Relaxed surfaces of ZnWN2 (P63/mmc)

Miller indices refer to the conventional cell with roughly a = 2.9 Å, c = 10.9 Å. A slab's termination, or an adsorbate's site, needn't be the most stable one. Unless it was free, the lattice is the bulk crystal's, which may come from another functional.

A (0001) slab (8 N, 4 W and 4 Zn atoms), relaxed in RPBE:
16
Lattice="2.9369 0 0 0 5.0869 0 0 0 25.7161" pbc="T T F"
Zn 0 0.127 7.545
N 1.468 4.314 8.843
N 0 1.658 8.917
W 1.468 0.868 10.15
W 0 3.386 10.051
N 0 1.732 11.441
N 1.468 4.217 11.389
Zn 1.468 2.562 12.861
Zn 0 5.068 12.855
N 1.468 0.811 14.275
N 0 3.413 14.328
W 0 1.675 15.566
W 1.468 4.244 15.665
N 1.468 0.885 16.8
N 0 3.316 16.873
Zn 1.468 2.416 18.171

A (0001) slab with N added as an adsorbate (17 N, 8 W and 8 Zn atoms, net moment 1 μB), relaxed in RPBE with the first 22 atoms held:
33
Lattice="2.9369 5.0869 0 -2.9369 5.0869 0 0 0 25.7161" pbc="T T F"
Zn 0 0.127 6.295
Zn 0 5.214 6.295
N -1.468 4.314 7.593
N 1.468 4.314 7.593
N 0 1.658 7.667
N 0 6.745 7.667
W 0 3.386 8.801
W 0 8.473 8.801
W -1.468 5.955 8.9
W 1.468 5.955 8.9
N -1.468 4.217 10.139
N 1.468 4.217 10.139
N 0 1.732 10.191
N 0 6.819 10.191
Zn -1.468 2.562 11.611
Zn 1.468 2.562 11.611
Zn 0 5.068 11.605
Zn 0 10.155 11.605
N -1.468 5.898 13.025
N 1.468 5.898 13.025
N 0 3.413 13.078
N 0 8.5 13.078
W -0.001 1.658 14.331
W 0 6.769 14.327
W -1.495 4.245 14.398
W 1.497 4.246 14.403
N -1.46 5.97 15.539
N 1.459 5.972 15.54
N 0.002 8.429 15.572
N -0.003 3.394 15.688
N -0.013 3.118 16.978
Zn -1.25 7.109 17.289
Zn 1.174 7.179 17.258

A (0001) slab with N added as an adsorbate (17 N, 8 W and 8 Zn atoms, net moment 1 μB), relaxed in RPBE with the first 22 atoms held:
33
Lattice="2.9369 5.0869 0 -2.9369 5.0869 0 0 0 25.7161" pbc="T T F"
Zn 0 0.127 6.295
Zn 0 5.214 6.295
N -1.468 4.314 7.593
N 1.468 4.314 7.593
N 0 1.658 7.667
N 0 6.745 7.667
W 0 3.386 8.801
W 0 8.473 8.801
W -1.468 5.955 8.9
W 1.468 5.955 8.9
N -1.468 4.217 10.139
N 1.468 4.217 10.139
N 0 1.732 10.191
N 0 6.819 10.191
Zn -1.468 2.562 11.611
Zn 1.468 2.562 11.611
Zn 0 5.068 11.605
Zn 0 10.155 11.605
N -1.468 5.898 13.025
N 1.468 5.898 13.025
N 0 3.413 13.078
N 0 8.5 13.078
W 0.018 1.694 14.325
W -0.018 6.782 14.325
W -1.468 4.248 14.402
W 1.468 4.211 14.394
N 0.003 3.326 15.627
N -1.468 5.97 15.568
N -0.003 8.412 15.627
N 1.469 5.891 15.706
N 1.47 5.993 16.973
Zn -1.47 7.495 16.961
Zn -1.469 3.001 17.123

A (0001) slab with N added as an adsorbate (17 N, 8 W and 8 Zn atoms, net moment 1 μB), relaxed in RPBE with the first 22 atoms held:
33
Lattice="2.9369 5.0869 0 -2.9369 5.0869 0 0 0 25.7161" pbc="T T F"
Zn 0 0.127 6.295
Zn 0 5.214 6.295
N -1.468 4.314 7.593
N 1.468 4.314 7.593
N 0 1.658 7.667
N 0 6.745 7.667
W 0 3.386 8.801
W 0 8.473 8.801
W -1.468 5.955 8.9
W 1.468 5.955 8.9
N -1.468 4.217 10.139
N 1.468 4.217 10.139
N 0 1.732 10.191
N 0 6.819 10.191
Zn -1.468 2.562 11.611
Zn 1.468 2.562 11.611
Zn 0 5.068 11.605
Zn 0 10.155 11.605
N -1.468 5.898 13.025
N 1.468 5.898 13.025
N 0 3.413 13.078
N 0 8.5 13.078
W -0.011 1.693 14.309
W -1.454 4.235 14.387
W 1.462 4.237 14.426
W 0.007 6.763 14.356
N -0.006 3.353 15.536
N 1.485 5.953 15.511
N -1.48 5.942 15.583
N 0.019 8.451 15.613
Zn 0.466 1.474 17.144
Zn 1.002 7.906 17.175
N -0.715 2.166 18.471

A (0001) slab (16 N, 8 W and 8 Zn atoms), relaxed in RPBE with the first 22 atoms held:
32
Lattice="2.9369 5.0869 0 -2.9369 5.0869 0 0 0 25.7161" pbc="T T F"
Zn 0 0.127 6.295
Zn 0 5.214 6.295
N -1.468 4.314 7.593
N 1.468 4.314 7.593
N 0 1.658 7.667
N 0 6.745 7.667
W 0 3.386 8.801
W 0 8.473 8.801
W -1.468 5.955 8.9
W 1.468 5.955 8.9
N -1.468 4.217 10.139
N 1.468 4.217 10.139
N 0 1.732 10.191
N 0 6.819 10.191
Zn -1.468 2.562 11.611
Zn 1.468 2.562 11.611
Zn 0 5.068 11.605
Zn 0 10.155 11.605
N -1.468 5.898 13.025
N 1.468 5.898 13.025
N 0 3.413 13.078
N 0 8.5 13.078
W 0 1.678 14.315
W 0 6.765 14.315
W -1.469 4.247 14.414
W 1.469 4.247 14.414
N -1.468 5.974 15.547
N 1.469 5.975 15.547
N 0 3.319 15.622
N 0 8.406 15.623
Zn -1.472 7.506 16.918
Zn 1.468 7.509 16.918

A (11-28) slab (44 N, 22 W and 22 Zn atoms), relaxed in r2SCAN with the first 24 atoms held:
88
Lattice="5.0293 0 0 0 15.838 0 0 0 24.6805" pbc="T T F"
N 1.676 2.114 11.318
N 3.353 10.033 11.318
W 0.838 0.167 11.353
Zn 2.515 4.127 11.353
N 3.353 6.139 11.388
W 4.191 8.086 11.353
Zn 2.515 12.046 11.353
N 1.676 14.058 11.388
N 4.191 1.05 12.305
Zn 0 3.062 12.34
W 1.676 7.021 12.34
N 0.838 8.969 12.305
Zn 0 10.981 12.34
W 3.353 14.94 12.34
N 0.838 5.074 12.375
N 4.191 12.993 12.375
Zn 2.515 1.997 13.327
W 4.191 5.957 13.327
N 3.353 7.904 13.292
Zn 2.515 9.916 13.327
W 0.838 13.876 13.327
N 1.676 15.823 13.292
N 3.353 4.009 13.362
N 1.676 11.928 13.362
Zn 1.287 1.225 6.615
Zn 3.742 9.144 6.615
N 1.635 6.299 7.102
N 3.394 14.218 7.102
Zn 0.628 7.896 7.178
Zn 4.401 15.815 7.178
N 1.764 2.898 7.388
N 3.266 10.817 7.388
W 0.942 4.739 7.784
W 4.087 12.658 7.784
N 4.158 5.162 8.093
Zn 3.237 6.936 8.067
N 0.871 13.081 8.093
Zn 1.792 14.855 8.067
N 4.206 1.517 8.407
N 0.824 9.436 8.407
W 3.43 3.346 8.517
W 1.599 11.265 8.517
N 1.673 0.409 9.431
W 0.843 2.317 9.372
N 3.357 8.328 9.431
W 4.186 10.236 9.372
N 1.708 4.309 9.463
N 3.321 12.228 9.463
W 3.354 1.171 10.347
Zn 5.002 5.465 10.342
W 1.675 9.09 10.347
Zn 0.028 13.384 10.342
N 4.196 3.137 10.353
N 0.833 11.056 10.353
N 0.827 7.26 10.471
N 4.202 15.179 10.471
N 0.827 6.782 14.209
N 4.202 14.701 14.209
Zn 0.028 0.659 14.339
N 0.833 2.987 14.328
W 1.675 4.953 14.334
Zn 5.002 8.578 14.339
N 4.196 10.906 14.328
W 3.354 12.872 14.334
N 3.321 1.814 15.218
N 3.357 5.715 15.249
N 1.708 9.733 15.218
N 1.673 13.634 15.249
W 4.186 3.807 15.308
W 0.843 11.726 15.308
W 1.599 2.778 16.163
W 3.43 10.697 16.163
N 0.824 4.607 16.273
N 4.206 12.526 16.273
N 0.871 0.962 16.588
Zn 3.237 7.106 16.614
N 4.158 8.881 16.588
Zn 1.792 15.025 16.614
W 4.087 1.384 16.897
W 0.942 9.303 16.897
N 3.266 3.226 17.293
N 1.764 11.145 17.293
Zn 0.628 6.147 17.502
Zn 4.401 14.066 17.502
N 1.635 7.743 17.579
N 3.394 15.662 17.579
Zn 3.742 4.898 18.066
Zn 1.287 12.817 18.066

A (10-13) slab (48 N, 24 W and 24 Zn atoms), relaxed in r2SCAN with the first 34 atoms held:
96
Lattice="5.8073 0 0 1.4518 13.1474 0 0 0 27.0969" pbc="T T F"
N 1.452 12.568 11.489
N 4.355 12.568 11.489
W 1.452 4.209 11.774
W 4.355 4.209 11.774
N 2.904 5.753 11.832
N 5.807 5.753 11.832
Zn 1.452 7.376 11.945
Zn 4.355 7.376 11.945
N 2.904 8.998 12.059
N 5.807 8.998 12.059
W 1.452 10.542 12.117
W 4.355 10.542 12.117
N 1.452 2.184 12.402
N 4.355 2.184 12.402
Zn 1.452 0.081 12.975
Zn 4.355 0.081 12.975
N 2.904 11.125 13.548
N 5.807 11.125 13.548
W 2.904 2.766 13.833
W 5.807 2.766 13.833
N 1.452 4.311 13.892
N 4.355 4.311 13.892
Zn 2.904 5.933 14.005
Zn 5.807 5.933 14.005
N 1.452 7.555 14.118
N 4.355 7.555 14.118
W 2.904 9.1 14.177
W 5.807 9.1 14.177
N 2.904 0.741 14.461
N 5.807 0.741 14.461
Zn 1.452 11.785 15.035
Zn 4.355 11.785 15.035
N 1.452 9.682 15.608
N 4.355 9.682 15.608
N 5.81 2.104 7.214
N 5.806 8.45 7.381
N 2.905 8.454 7.388
Zn 2.928 10.34 7.421
Zn 5.783 10.337 7.413
Zn 1.629 3.194 7.745
Zn 4.18 3.191 7.745
W 1.454 7.105 7.804
W 4.353 7.103 7.803
N 2.92 12.178 7.841
N 5.79 12.176 7.841
W 5.807 0.498 8.111
W 2.904 0.417 8.182
N 1.456 5.134 8.239
N 4.352 5.131 8.241
N 1.442 0.862 9.556
N 4.365 0.861 9.557
W 2.904 5.601 9.703
W 5.807 5.592 9.695
N 1.45 7.209 9.761
N 4.358 7.207 9.76
Zn 2.907 8.908 9.887
Zn 5.804 8.906 9.887
N 1.451 10.447 9.985
N 4.356 10.446 9.977
W 2.891 11.986 10.061
W 5.819 11.986 10.061
N 2.903 3.693 10.396
N 5.808 3.688 10.39
Zn 2.904 1.739 10.792
Zn 5.808 1.74 10.789
W 1.453 1.366 15.876
W 4.357 1.361 15.871
N 2.923 2.863 15.924
N 5.79 2.865 15.924
Zn 1.459 4.443 16.086
Zn 4.368 4.496 16.213
N 2.921 6.176 16.207
N 5.789 6.197 16.227
W 1.459 7.743 16.276
W 4.344 7.737 16.268
N 2.908 12.501 16.408
N 5.815 12.492 16.409
N 2.915 8.229 17.675
N 5.778 8.253 17.69
W 1.459 12.881 17.802
W 4.358 12.873 17.799
Zn 5.87 10.169 17.974
N 4.359 1.156 18.133
N 1.448 4.716 18.067
N 1.456 1.125 18.153
W 2.888 6.218 18.277
W 5.857 6.229 18.299
N 4.37 4.828 18.447
Zn 1.454 2.943 18.471
Zn 4.363 2.977 18.49
N 1.49 11.322 18.726
N 4.387 11.304 18.698
Zn 2.92 10.012 18.886
Zn 4.471 8.093 19.532
N 1.472 6.675 19.625
Zn 2.217 8.213 20.448

A (10-16) slab (64 N, 32 W and 32 Zn atoms), relaxed in r2SCAN with the first 48 atoms held:
128
Lattice="5.8073 0 0 0 18.536 0 0 0 26.4261" pbc="T T F"
N 0 10.904 11.105
N 2.904 10.904 11.105
W 0 17.371 11.509
W 2.904 17.371 11.509
N 0 0.953 11.592
N 2.904 0.953 11.592
Zn 0 3.127 11.752
Zn 2.904 3.127 11.752
Zn 1.452 12.396 11.752
Zn 4.355 12.396 11.752
N 0 5.302 11.913
N 2.904 5.302 11.913
W 0 7.42 11.996
W 2.904 7.42 11.996
N 0 13.887 12.4
N 2.904 13.887 12.4
N 1.452 8.857 12.566
N 4.355 8.857 12.566
W 1.452 15.324 12.97
W 4.355 15.324 12.97
N 1.452 17.443 13.052
N 4.355 17.443 13.052
Zn 1.452 1.081 13.213
Zn 4.355 1.081 13.213
Zn 0 10.349 13.213
Zn 2.904 10.349 13.213
N 1.452 3.255 13.374
N 4.355 3.255 13.374
W 1.452 5.374 13.457
W 4.355 5.374 13.457
N 1.452 11.841 13.861
N 4.355 11.841 13.861
N 0 6.81 14.026
N 2.904 6.81 14.026
W 0 13.277 14.43
W 2.904 13.277 14.43
N 0 15.396 14.513
N 2.904 15.396 14.513
Zn 1.452 8.302 14.674
Zn 4.355 8.302 14.674
Zn 0 17.57 14.674
Zn 2.904 17.57 14.674
N 0 1.208 14.834
N 2.904 1.208 14.834
W 0 3.327 14.917
W 2.904 3.327 14.917
N 0 9.794 15.321
N 2.904 9.794 15.321
Zn 0.038 0.617 7.11
N 2.907 14.907 7.371
N 1.439 11.708 7.59
N 4.375 11.705 7.59
Zn 1.642 6.049 7.692
Zn 0.063 8.046 7.771
Zn 3.094 8.079 7.775
W 1.444 13.596 7.836
W 4.37 13.595 7.834
Zn 0.013 16.909 7.872
N 1.401 1.849 8.006
N 4.454 1.819 8.011
N 0.003 14.995 8.086
Zn 2.901 16.659 8.142
N 3.058 4.701 8.225
W 2.929 2.914 8.634
N 0.215 4.977 8.61
W 0.001 3.112 8.852
Zn 4.37 6.043 9.039
N 5.801 9.487 9.043
W 2.906 11.545 9.039
N 2.918 9.494 9.052
W 0.002 11.54 9.065
N 0.005 18.025 9.54
N 2.901 18.001 9.478
N 1.489 13.04 9.707
N 4.323 13.04 9.706
W 4.365 0.847 10.03
W 1.453 0.855 10.037
N 4.362 2.949 10.21
N 1.508 2.98 10.214
Zn 5.806 14.815 10.155
Zn 1.35 5.387 10.326
Zn 2.905 14.546 10.416
N 1.458 7.396 10.528
N 4.353 7.389 10.502
W 1.454 9.461 10.514
W 4.359 9.473 10.523
N 1.466 15.945 10.983
N 4.34 15.948 10.98
N 1.437 4.75 15.446
N 4.37 4.752 15.443
W 1.455 11.224 15.903
W 4.357 11.237 15.912
N 1.45 13.308 15.924
N 4.361 13.301 15.898
Zn 0.001 6.151 16.01
Zn 4.253 15.31 16.1
N 1.458 17.748 16.216
N 4.411 17.718 16.212
Zn 2.902 5.883 16.271
W 1.461 1.315 16.396
W 4.357 1.307 16.389
N 1.419 7.658 16.72
N 4.392 7.657 16.719
N 2.909 2.672 16.886
N 5.805 2.696 16.948
W 0.003 9.153 17.387
W 2.906 9.158 17.361
N 0.014 11.204 17.374
N 2.897 11.21 17.383
Zn 1.467 14.655 17.387
W 2.904 17.585 17.574
N 3.119 15.721 17.816
W 0.025 17.784 17.792
N 0.154 15.996 18.201
Zn 5.805 4.038 18.284
N 2.907 5.702 18.34
N 1.55 0.343 18.415
N 4.305 0.313 18.42
Zn 2.917 3.789 18.554
W 1.467 7.102 18.592
W 4.348 7.102 18.59
Zn 0.19 12.618 18.652
Zn 2.967 12.651 18.655
Zn 4.545 14.649 18.734
N 1.471 8.992 18.836
N 4.342 8.99 18.836
N 0.003 5.79 19.055
Zn 2.942 1.545 19.316

A (10-12) slab (40 N, 20 W and 20 Zn atoms), relaxed in r2SCAN with the first 30 atoms held:
80
Lattice="5.8073 0 0 0 11.8843 0 0 0 26.1318" pbc="T T F"
Zn 0 2.75 10.998
Zn 2.904 2.75 10.998
Zn 1.452 8.692 10.998
Zn 4.355 8.692 10.998
N 0 7.074 11.167
N 2.904 7.074 11.167
W 1.452 5.543 11.377
W 4.355 5.543 11.377
N 0 0.777 11.927
N 2.904 0.777 11.927
N 1.452 3.658 12.347
N 4.355 3.658 12.347
W 0 10.776 12.896
W 2.904 10.776 12.896
N 1.452 9.245 13.106
N 4.355 9.245 13.106
Zn 1.452 1.686 13.276
Zn 4.355 1.686 13.276
Zn 0 7.628 13.276
Zn 2.904 7.628 13.276
N 1.452 6.01 13.446
N 4.355 6.01 13.446
W 0 4.479 13.656
W 2.904 4.479 13.656
N 1.452 11.598 14.205
N 4.355 11.598 14.205
N 0 2.594 14.625
N 2.904 2.594 14.625
W 1.452 9.712 15.175
W 4.355 9.712 15.175
N 0.017 2.582 7.27
Zn 1.605 3.784 7.69
Zn 4.199 3.768 7.703
N 1.466 5.739 7.954
N 4.349 5.731 7.958
W 5.798 1.159 8.428
W 2.897 1.08 8.498
N 1.459 11.538 8.484
N 4.323 11.531 8.487
Zn 0.013 9.564 8.678
Zn 2.918 9.578 8.671
N 1.459 8.161 8.938
N 4.366 8.156 8.937
W 0.001 6.509 9.024
W 2.905 6.538 9.038
N 1.443 1.821 9.748
N 4.356 1.82 9.749
N 0.001 4.792 10.153
N 2.904 4.802 10.156
W 1.439 11.822 10.629
W 4.362 11.822 10.63
N 2.902 10.343 10.82
N 5.805 10.341 10.825
N 0.032 8.179 15.441
N 2.872 8.178 15.44
Zn 4.356 6.534 15.618
Zn 1.452 6.563 15.602
Zn 0.003 0.474 15.724
Zn 2.9 0.475 15.723
N 0.017 4.92 15.717
N 2.887 4.92 15.716
W 1.452 3.413 15.939
W 4.355 3.431 15.925
N 0.012 10.469 16.414
N 2.891 10.47 16.413
N 1.452 1.523 16.819
N 4.355 1.548 16.772
W 2.963 8.784 17.487
W 5.75 8.783 17.487
N 4.357 7.255 17.552
W 2.926 2.237 18.112
W 5.783 2.237 18.11
N 1.451 3.708 18.071
N 4.355 3.672 18.146
N 1.453 7.524 18.061
Zn 4.354 5.527 18.154
Zn 1.452 5.625 18.199
N 4.356 9.624 18.617
Zn 4.348 11.629 18.794
Zn 1.452 0.111 18.889

A (10-11) slab (40 N, 20 W and 20 Zn atoms), relaxed in r2SCAN with the first 26 atoms held:
80
Lattice="5.8073 0 0 1.4518 11.0574 0 0 0 26.7797" pbc="T T F"
N 2.904 8.366 11.542
N 5.807 8.366 11.542
W 1.452 6.911 12.063
W 4.355 6.911 12.063
Zn 2.904 4.099 12.267
Zn 5.807 4.099 12.267
W 1.452 1.287 12.472
W 4.355 1.287 12.472
N 1.452 10.89 12.993
N 4.355 10.89 12.993
N 1.452 5.266 13.401
N 4.355 5.266 13.401
Zn 2.904 9.342 13.492
Zn 5.807 9.342 13.492
N 2.904 2.361 13.583
N 5.807 2.361 13.583
N 1.452 7.794 13.991
N 4.355 7.794 13.991
W 2.904 6.339 14.512
W 5.807 6.339 14.512
Zn 1.452 3.527 14.716
Zn 4.355 3.527 14.716
W 2.904 0.715 14.92
W 5.807 0.715 14.92
N 2.904 10.318 15.441
N 5.807 10.318 15.441
Zn 1.447 5.133 7.076
Zn 4.351 5.133 7.076
W 1.454 2.498 7.736
W 4.358 2.498 7.736
N 2.907 1.062 8.037
N 5.81 1.062 8.037
N 1.451 6.501 8.521
N 4.354 6.501 8.521
Zn 2.901 10.456 8.579
Zn 5.804 10.456 8.579
N 2.905 3.495 8.811
N 5.809 3.495 8.811
N 1.45 9.041 9.122
N 4.354 9.041 9.122
W 2.903 7.544 9.545
W 5.806 7.544 9.545
Zn 1.453 4.822 9.721
Zn 4.356 4.822 9.721
W 2.905 1.856 10.06
W 5.808 1.856 10.06
N 1.453 0.439 10.551
N 4.356 0.439 10.551
N 2.903 5.89 10.942
N 5.807 5.89 10.942
Zn 1.451 9.897 11.018
Zn 4.355 9.897 11.018
N 1.453 2.929 11.163
N 4.356 2.929 11.163
N 2.904 4.752 15.861
N 5.807 4.752 15.861
N 1.452 1.728 15.988
N 4.355 1.728 15.988
Zn 1.452 8.789 15.968
Zn 4.356 8.789 15.968
N 2.904 7.201 16.395
N 5.807 7.201 16.395
W 1.452 5.804 16.944
W 4.355 5.804 16.944
W 1.452 0.111 17.373
W 4.355 0.111 17.373
N 1.452 9.692 17.829
N 4.356 9.692 17.829
Zn 1.452 2.578 17.943
Zn 4.355 2.578 17.943
N 2.904 1.168 18.326
N 5.807 1.168 18.326
Zn 2.904 8.399 18.44
Zn 5.807 8.399 18.44
N 1.452 4.354 18.549
N 4.355 4.354 18.549
N 1.452 6.848 18.884
N 4.355 6.848 18.884
W 2.903 5.489 19.357
W 5.807 5.489 19.357

A (11-24) slab (36 N, 18 W and 18 Zn atoms), relaxed in r2SCAN with the first 28 atoms held:
72
Lattice="5.0293 0 0 0 12.2339 0 0 0 26.2858" pbc="T T F"
N 3.353 0.755 11.203
N 4.191 3.898 11.249
N 1.676 6.872 11.203
N 0.838 10.015 11.249
Zn 0 1.982 11.865
W 0.838 5.04 11.865
Zn 0 8.099 11.865
W 4.191 11.157 11.865
N 0.838 0.066 12.481
N 1.676 3.209 12.527
N 4.191 6.183 12.481
N 3.353 9.326 12.527
Zn 2.515 1.293 13.143
W 3.353 4.351 13.143
Zn 2.515 7.41 13.143
W 1.676 10.468 13.143
N 4.191 2.519 13.804
N 1.676 5.494 13.759
N 0.838 8.636 13.804
N 3.353 11.611 13.759
Zn 0 0.604 14.421
W 0.838 3.662 14.421
Zn 0 6.721 14.421
W 4.191 9.779 14.421
N 4.191 4.805 15.037
N 0.838 10.922 15.037
N 1.676 1.83 15.082
N 3.353 7.947 15.082
N 1.375 2.938 7.387
N 3.654 9.054 7.387
Zn 2.154 4.786 7.666
Zn 2.875 10.903 7.666
W 1.842 1.33 8.214
Zn 4.729 3.543 8.246
W 3.188 7.447 8.214
Zn 0.3 9.66 8.246
N 4.179 5.421 8.597
N 0.85 11.538 8.597
N 3.544 2.016 8.667
N 1.485 8.133 8.667
W 4.214 0.262 9.378
W 0.815 6.379 9.378
N 0.913 1.437 9.942
N 4.116 7.554 9.942
N 1.681 4.629 9.998
N 3.349 10.746 9.998
Zn 2.543 2.834 10.486
Zn 2.486 8.951 10.486
W 3.332 5.717 10.579
W 1.698 11.834 10.579
W 3.332 2.985 15.706
W 1.698 9.102 15.706
Zn 2.543 5.868 15.8
Zn 2.486 11.985 15.8
N 4.116 1.148 16.344
N 1.681 4.073 16.288
N 0.913 7.265 16.344
N 3.349 10.19 16.288
W 0.815 2.323 16.908
W 4.214 8.44 16.908
N 1.485 0.57 17.619
N 3.544 6.687 17.619
N 4.179 3.281 17.689
N 0.85 9.398 17.689
Zn 4.729 5.16 18.04
Zn 0.3 11.277 18.04
W 3.188 1.255 18.072
W 1.842 7.372 18.072
Zn 2.154 3.917 18.619
Zn 2.875 10.034 18.619
N 1.375 5.765 18.899
N 3.654 11.882 18.899

A (11-26) slab (40 N, 20 W and 20 Zn atoms), relaxed in r2SCAN with the first 30 atoms held:
80
Lattice="5.0293 0 0 0 13.85 0 0 0 26.0272" pbc="T T F"
N 4.191 6.375 11.008
N 3.353 13.3 11.008
W 3.353 4.452 11.321
W 4.191 11.377 11.321
N 4.191 2.53 11.633
N 3.353 9.455 11.633
Zn 0 0.533 11.885
Zn 2.515 7.458 11.885
N 1.676 5.462 12.137
N 0.838 12.387 12.137
W 0.838 3.539 12.449
W 1.676 10.464 12.449
N 1.676 1.617 12.761
N 0.838 8.542 12.761
Zn 0 6.545 13.014
Zn 2.515 13.47 13.014
N 4.191 4.548 13.266
N 3.353 11.473 13.266
W 3.353 2.626 13.578
W 4.191 9.551 13.578
N 4.191 0.704 13.89
N 3.353 7.629 13.89
Zn 2.515 5.632 14.142
Zn 0 12.557 14.142
N 1.676 3.635 14.394
N 0.838 10.56 14.394
W 0.838 1.713 14.707
W 1.676 8.638 14.707
N 0.838 6.715 15.019
N 1.676 13.64 15.019
Zn 4.295 5.127 6.924
Zn 2.129 3.789 7.192
N 1.079 2.154 7.362
N 1.423 9.026 7.458
Zn 0.887 10.79 7.598
Zn 4.409 2.823 8.132
N 0.754 12.552 8.121
W 1.619 0.63 8.229
N 1.757 5.532 8.15
W 0.774 7.399 8.16
N 3.427 1.119 8.53
N 4.122 8.088 8.734
Zn 2.954 9.604 8.672
W 3.391 6.273 9.163
W 4.139 13.211 9.153
N 4.197 4.411 9.382
N 3.343 11.362 9.36
N 1.623 7.298 9.907
N 0.809 0.407 9.954
W 0.845 5.327 10.175
W 1.675 12.297 10.183
N 0.832 10.449 10.542
Zn 2.574 1.732 10.62
N 1.682 3.513 10.559
Zn 0.021 8.612 10.647
Zn 0.059 4.433 15.407
Zn 2.536 11.403 15.38
N 4.197 2.652 15.468
N 3.347 9.566 15.485
W 4.189 7.718 15.844
W 3.359 0.838 15.853
N 3.324 5.758 16.073
N 4.138 12.717 16.121
N 1.683 1.754 16.645
N 0.828 8.653 16.668
W 1.624 6.804 16.874
W 0.876 13.742 16.864
N 1.607 11.927 17.294
Zn 0.44 10.411 17.355
N 0.913 5.046 17.497
W 4.134 5.535 17.799
N 4.272 0.633 17.877
Zn 1.895 3.342 17.895
N 3.268 7.463 17.906
W 3.288 12.616 17.868
Zn 3.402 9.225 18.429
N 3.938 10.989 18.569
N 3.593 4.011 18.665
Zn 4.643 2.376 18.836
Zn 1.781 1.038 19.103

A (10-12) slab (20 N, 10 W and 10 Zn atoms), relaxed in r2SCAN:
40
Lattice="2.9037 0 0 0 11.8843 0 0 0 25.7117" pbc="T T F"
Zn 1.452 3.739 7.37
N 1.452 5.699 7.552
W 0 1.216 8.053
N 1.452 11.642 8.063
Zn 0 9.612 8.274
N 1.452 8.16 8.471
W 0 6.537 8.619
N 1.452 1.894 9.373
N 0 4.858 9.767
W 1.452 11.881 10.186
N 0 10.384 10.334
Zn 0 2.974 10.432
Zn 1.452 8.674 10.494
N 0 7.106 10.765
W 1.452 5.606 11.015
N 0 0.76 11.515
N 1.452 3.707 11.979
W 0 10.763 12.426
N 1.452 9.243 12.611
Zn 1.452 1.686 12.856
Zn 0 7.628 12.856
N 1.452 6.013 13.101
W 0 4.493 13.285
N 1.452 11.548 13.732
N 0 2.611 14.197
W 1.452 9.649 14.697
N 0 8.149 14.947
Zn 1.452 6.581 15.218
Zn 0 0.397 15.28
N 0 4.871 15.377
W 1.452 3.375 15.526
N 0 10.397 15.944
N 1.452 1.477 16.338
W 0 8.719 17.093
N 1.452 7.095 17.241
Zn 0 5.643 17.438
N 1.452 3.613 17.649
W 0 2.155 17.659
N 1.452 9.556 18.159
Zn 1.452 11.516 18.342

A (10-13) slab (48 N, 24 W and 24 Zn atoms), relaxed in r2SCAN with the first 34 atoms held:
96
Lattice="5.8073 0 0 1.4518 13.1474 0 0 0 27.0969" pbc="T T F"
Zn 2.904 1.524 11.489
Zn 5.807 1.524 11.489
N 1.452 12.568 12.062
N 4.355 12.568 12.062
W 1.452 4.209 12.347
W 4.355 4.209 12.347
N 2.904 5.753 12.405
N 5.807 5.753 12.405
Zn 1.452 7.376 12.519
Zn 4.355 7.376 12.519
N 2.904 8.998 12.632
N 5.807 8.998 12.632
W 1.452 10.542 12.69
W 4.355 10.542 12.69
N 1.452 2.184 12.975
N 4.355 2.184 12.975
Zn 1.452 0.081 13.548
Zn 4.355 0.081 13.548
N 2.904 11.125 14.122
N 5.807 11.125 14.122
W 2.904 2.766 14.407
W 5.807 2.766 14.407
N 1.452 4.311 14.465
N 4.355 4.311 14.465
Zn 2.904 5.933 14.578
Zn 5.807 5.933 14.578
N 1.452 7.555 14.691
N 4.355 7.555 14.691
W 2.904 9.1 14.75
W 5.807 9.1 14.75
N 2.904 0.741 15.035
N 5.807 0.741 15.035
Zn 1.452 11.785 15.608
Zn 4.355 11.785 15.608
Zn 5.803 5.273 7.266
N 2.912 1.972 7.751
N 5.812 2.035 7.774
N 2.903 8.481 7.964
Zn 2.894 10.333 7.969
Zn 5.812 10.392 7.991
N 5.807 8.538 8.14
Zn 1.502 3.185 8.25
Zn 4.319 3.167 8.297
W 1.478 7.126 8.337
W 4.328 7.126 8.337
N 2.895 12.126 8.383
N 5.814 12.196 8.399
W 2.852 0.418 8.712
W 5.856 0.452 8.717
N 1.45 5.021 8.866
N 4.358 5.021 8.869
N 1.453 0.821 10.14
N 4.357 0.826 10.092
W 2.904 5.547 10.268
W 5.807 5.565 10.287
N 1.469 7.147 10.304
N 4.339 7.147 10.305
Zn 5.807 8.911 10.344
Zn 2.904 8.89 10.461
N 1.454 10.418 10.578
N 4.353 10.418 10.578
W 2.903 11.942 10.642
W 5.807 11.957 10.628
N 2.905 3.631 10.997
N 5.806 3.642 10.996
N 1.453 9.667 16.101
N 4.354 9.678 16.1
W 1.452 1.352 16.469
W 4.356 1.367 16.455
N 2.906 2.89 16.519
N 5.806 2.89 16.519
Zn 4.355 4.418 16.636
Zn 1.452 4.398 16.753
N 2.92 6.161 16.792
N 5.79 6.162 16.792
W 1.452 7.744 16.81
W 4.355 7.762 16.829
N 2.902 12.483 17.005
N 5.806 12.487 16.957
N 2.901 8.288 18.228
N 5.809 8.287 18.23
W 4.407 12.891 18.385
W 7.21 12.856 18.38
N 1.445 1.113 18.697
N 4.364 1.183 18.714
W 2.931 6.183 18.76
W 5.781 6.183 18.76
Zn 2.94 10.142 18.8
Zn 5.757 10.124 18.847
N 1.452 4.771 18.957
Zn 1.447 2.917 19.106
Zn 4.365 2.975 19.128
N 4.356 4.828 19.133
N 1.447 11.274 19.323
N 4.348 11.337 19.346
Zn 1.456 8.036 19.831
